Relaxed structures from a DFT study of the gas-phase reaction SiCl3(CH2CH2CH3) + Si(CH3)(OSiH3)3 → SiCl2(CH3)(CH2CH2CH3) + SiCl(OSiH3)3; second reactant: a molecular model of a methyl, surface modeled: a low-k organosilicate

They can include metastable forms and fragments. Learned potentials proposed many of the starting structures.

A free molecule (4 C, 2 Cl, 10 H and 1 Si atoms, singlet), relaxed in ωB97X-D3(BJ):
17
pbc="F F F"
C 2.693 0.439 0.45
H 3.046 -0.552 0.121
H 2.646 0.426 1.552
H 3.452 1.181 0.156
C 1.329 0.767 -0.155
H 1.41 0.808 -1.254
H 1.014 1.776 0.163
C 0.243 -0.244 0.233
H 0.134 -0.291 1.332
H 0.529 -1.261 -0.094
Si -1.436 0.105 -0.469
C -2.728 -1.129 0.009
H -2.844 -1.156 1.104
H -2.444 -2.134 -0.342
H -3.698 -0.864 -0.438
Cl -1.303 0.159 -2.521
Cl -2.043 1.969 0.154

The products' complex (4 C, 3 Cl, 19 H, 3 O and 5 Si atoms, singlet), relaxed in ωB97X-D3(BJ):
34
pbc="F F F"
C 3.576 2.398 -0.547
H 4.37 2.738 0.137
H 3.885 2.65 -1.574
H 2.665 2.978 -0.322
C 3.319 0.898 -0.401
H 4.25 0.339 -0.587
H 3.034 0.673 0.64
C 2.224 0.389 -1.347
H 2.517 0.548 -2.401
H 1.289 0.957 -1.196
Si 1.802 -1.402 -1.154
Cl 1.194 -1.714 0.798
Cl 3.505 -2.524 -1.418
Cl -1.605 1.007 -1.064
C 0.49 -2.035 -2.287
H -0.459 -1.51 -2.105
H 0.333 -3.112 -2.127
H 0.79 -1.878 -3.335
Si -2.327 -0.088 0.515
O -1.462 0.267 1.824
Si -0.189 1.149 2.383
H -0.724 2.333 3.101
H 0.66 1.603 1.257
H 0.595 0.31 3.317
O -3.872 0.322 0.734
Si -4.714 1.739 0.784
H -5.888 1.539 1.665
H -3.848 2.816 1.329
H -5.159 2.104 -0.582
O -2.224 -1.642 0.132
Si -2.038 -3.131 0.814
H -1.452 -3.007 2.17
H -1.163 -3.942 -0.061
H -3.374 -3.771 0.908
